Relaxed structures: Fm-3m YP(100) on Fm-3m Cu(111)

6 cells of YP(100) on 17 of Cu(111), with [01-3] along [3-41]; the film is strained by +1.7% and −4.3% in the plane and +0.4% along its normal. The learned potential PET-MAD placed the film on the substrate, for up to three pairs of terminations. DFT then relaxed up to 6 Å on each side of the interface, with the rest of the substrate held and the rest of the film rigid, and the same atoms of each slab alone.

The interface (102 Cu, 30 P and 30 Y atoms), relaxed in r2SCAN+rVV10:
162
Lattice="-2.5239 8.7432 0 -8.8338 -6.5574 0 0 0 38.4" pbc="T T F"
Cu -8.833 -3.648 7.235
Cu -6.309 -3.648 7.235
Cu -10.095 -1.462 7.235
Cu -7.571 -1.462 7.235
Cu -5.047 -1.462 7.235
Cu -2.523 -1.462 7.235
Cu -8.833 0.724 7.235
Cu -6.309 0.724 7.235
Cu -3.785 0.724 7.235
Cu -1.261 0.724 7.235
Cu -10.095 2.909 7.235
Cu -7.571 2.909 7.235
Cu -5.047 2.909 7.235
Cu -2.523 2.909 7.235
Cu -6.309 5.095 7.235
Cu -3.785 5.095 7.235
Cu -2.523 7.281 7.235
Cu -8.834 -5.106 9.263
Cu -7.572 -2.92 9.263
Cu -5.048 -2.92 9.263
Cu -8.834 -0.734 9.263
Cu -6.31 -0.734 9.263
Cu -3.786 -0.734 9.263
Cu -1.262 -0.734 9.263
Cu -10.096 1.452 9.263
Cu -7.572 1.452 9.263
Cu -5.048 1.452 9.263
Cu -2.524 1.452 9.263
Cu -8.834 3.638 9.263
Cu -6.31 3.638 9.263
Cu -3.786 3.638 9.263
Cu -1.262 3.638 9.263
Cu -5.048 5.824 9.263
Cu -2.524 5.824 9.263
Cu -7.567 -4.369 11.295
Cu -8.829 -2.184 11.295
Cu -6.305 -2.184 11.295
Cu -3.781 -2.184 11.295
Cu -10.091 0.002 11.295
Cu -7.567 0.002 11.295
Cu -5.043 0.002 11.295
Cu -2.519 0.002 11.295
Cu -11.353 2.188 11.295
Cu -8.829 2.188 11.295
Cu -6.305 2.188 11.295
Cu -3.781 2.188 11.295
Cu -1.257 2.188 11.295
Cu -7.567 4.374 11.295
Cu -5.043 4.374 11.295
Cu -2.519 4.374 11.295
Cu -3.781 6.56 11.295
Cu -2.532 -1.449 13.342
Cu -6.329 0.715 13.343
Cu -3.785 0.735 13.321
Cu -1.241 0.734 13.334
Cu -2.534 2.914 13.341
Cu -6.325 5.09 13.333
Cu -3.767 5.109 13.319
Cu -2.524 7.278 13.341
Cu -8.832 -3.656 13.352
Cu -6.321 -3.655 13.35
Cu -10.079 -1.458 13.355
Cu -7.57 -1.465 13.356
Cu -5.043 -1.454 13.354
Cu -8.831 0.717 13.355
Cu -10.097 2.909 13.364
Cu -7.567 2.913 13.357
Cu -5.055 2.926 13.356
Cu -5.083 1.442 15.329
Cu -5.051 5.807 15.306
Cu -7.58 -2.917 15.407
Cu -5.084 -2.926 15.372
Cu -6.294 -0.739 15.426
Cu -3.777 -0.665 15.403
Cu -1.26 -0.709 15.362
Cu -10.097 1.44 15.388
Cu -2.483 1.437 15.352
Cu -7.581 1.465 15.411
Cu -8.828 3.631 15.421
Cu -1.273 3.627 15.373
Cu -3.789 3.707 15.38
Cu -2.473 5.819 15.409
Cu -8.815 -5.095 15.469
Cu -8.808 -0.727 15.451
Cu -6.307 3.665 15.459
Cu -3.752 -2.194 17.235
Cu -3.774 2.175 17.18
Cu -3.803 6.535 17.262
Cu -8.873 -2.226 17.427
Cu -6.254 2.174 17.438
Cu -2.521 8.689 17.447
Cu -7.54 -4.364 17.482
Cu -6.31 -2.182 17.523
Cu -10.067 -0.014 17.537
Cu -7.513 0.033 17.459
Cu -5.002 0.007 17.53
Cu -8.85 2.168 17.477
Cu -1.292 2.181 17.482
Cu -2.538 4.349 17.515
Cu -7.565 4.406 17.495
Cu -2.496 -0.025 17.599
Cu -5.048 4.377 17.62
P -6.544 -3.531 19.576
P -5.974 0.495 19.638
P -9.728 1.21 19.603
P -1.48 3.734 19.585
Y -4.333 -1.888 19.928
P -2.129 -0.247 19.863
Y -3.727 2.115 19.894
P -5.309 4.48 19.895
Y -3.111 6.124 19.945
Y -8.768 -5.172 19.992
Y -8.142 -1.167 19.983
Y -7.505 2.843 19.989
P -8.761 -5.163 22.707
Y -6.557 -3.528 22.705
P -4.365 -1.887 22.684
P -8.143 -1.167 22.695
Y -2.151 -0.249 22.703
Y -5.927 0.475 22.691
Y -9.722 1.201 22.705
P -3.723 2.115 22.668
P -7.521 2.837 22.707
Y -1.522 3.752 22.696
Y -5.298 4.48 22.708
P -3.081 6.119 22.692
Y -8.771 -5.171 25.524
P -6.563 -3.532 25.524
Y -4.354 -1.893 25.524
Y -8.14 -1.164 25.524
P -2.146 -0.253 25.524
P -5.932 0.475 25.524
P -9.718 1.204 25.524
Y -3.723 2.115 25.524
Y -7.509 2.843 25.524
P -1.515 3.754 25.524
P -5.301 4.482 25.524
Y -3.092 6.122 25.524
P -8.775 -5.168 28.348
P -4.358 -1.89 28.348
P -8.144 -1.161 28.348
P -3.727 2.117 28.348
P -7.513 2.846 28.348
P -3.096 6.125 28.348
Y -6.565 -3.531 28.374
Y -2.148 -0.252 28.374
Y -5.934 0.476 28.374
Y -9.72 1.205 28.374
Y -1.517 3.755 28.374
Y -5.303 4.484 28.374
Y -8.772 -5.168 31.111
Y -4.355 -1.889 31.111
Y -8.141 -1.161 31.111
Y -3.724 2.118 31.111
Y -7.51 2.847 31.111
Y -3.093 6.125 31.111
P -6.563 -3.529 31.233
P -2.146 -0.25 31.233
P -5.932 0.478 31.233
P -9.718 1.207 31.233
P -1.515 3.757 31.233
P -5.301 4.486 31.233

The strained slab of Fm-3m YP(100) alone (30 P and 30 Y atoms), relaxed in r2SCAN+rVV10:
60
Lattice="-2.5239 8.7432 0 -8.8338 -6.5574 0 0 0 25.6" pbc="T T F"
P -6.566 -3.537 7.091
P -2.15 -0.258 7.091
P -5.936 0.471 7.091
P -9.721 1.199 7.091
P -1.519 3.749 7.091
P -5.305 4.478 7.091
Y -8.776 -5.176 7.213
Y -4.359 -1.897 7.213
Y -8.145 -1.169 7.213
Y -3.728 2.11 7.213
Y -7.514 2.839 7.213
Y -3.097 6.117 7.213
Y -6.568 -3.539 9.95
Y -2.151 -0.26 9.95
Y -5.937 0.468 9.95
Y -9.723 1.197 9.95
Y -1.52 3.747 9.95
Y -5.306 4.476 9.95
P -8.778 -5.176 9.975
P -4.361 -1.898 9.975
P -8.147 -1.169 9.975
P -3.73 2.11 9.975
P -7.516 2.838 9.975
P -3.099 6.117 9.975
Y -8.774 -5.179 12.8
P -6.565 -3.54 12.8
Y -4.357 -1.901 12.8
Y -8.143 -1.172 12.8
P -2.148 -0.261 12.8
P -5.934 0.467 12.8
P -9.72 1.196 12.8
Y -3.726 2.107 12.8
Y -7.512 2.835 12.8
P -1.517 3.746 12.8
P -5.303 4.475 12.8
Y -3.095 6.114 12.8
P -8.777 -5.176 15.624
Y -6.567 -3.539 15.65
P -4.36 -1.898 15.624
P -8.146 -1.169 15.624
Y -2.15 -0.26 15.65
Y -5.936 0.468 15.65
Y -9.722 1.197 15.65
P -3.729 2.11 15.624
P -7.515 2.838 15.624
Y -1.519 3.747 15.65
Y -5.305 4.476 15.65
P -3.098 6.117 15.624
Y -8.775 -5.176 18.387
Y -4.358 -1.897 18.387
Y -8.144 -1.169 18.387
Y -3.727 2.11 18.387
Y -7.513 2.839 18.387
Y -3.096 6.117 18.387
P -6.565 -3.537 18.509
P -2.148 -0.258 18.509
P -5.934 0.471 18.509
P -9.72 1.199 18.509
P -1.517 3.749 18.509
P -5.303 4.478 18.509
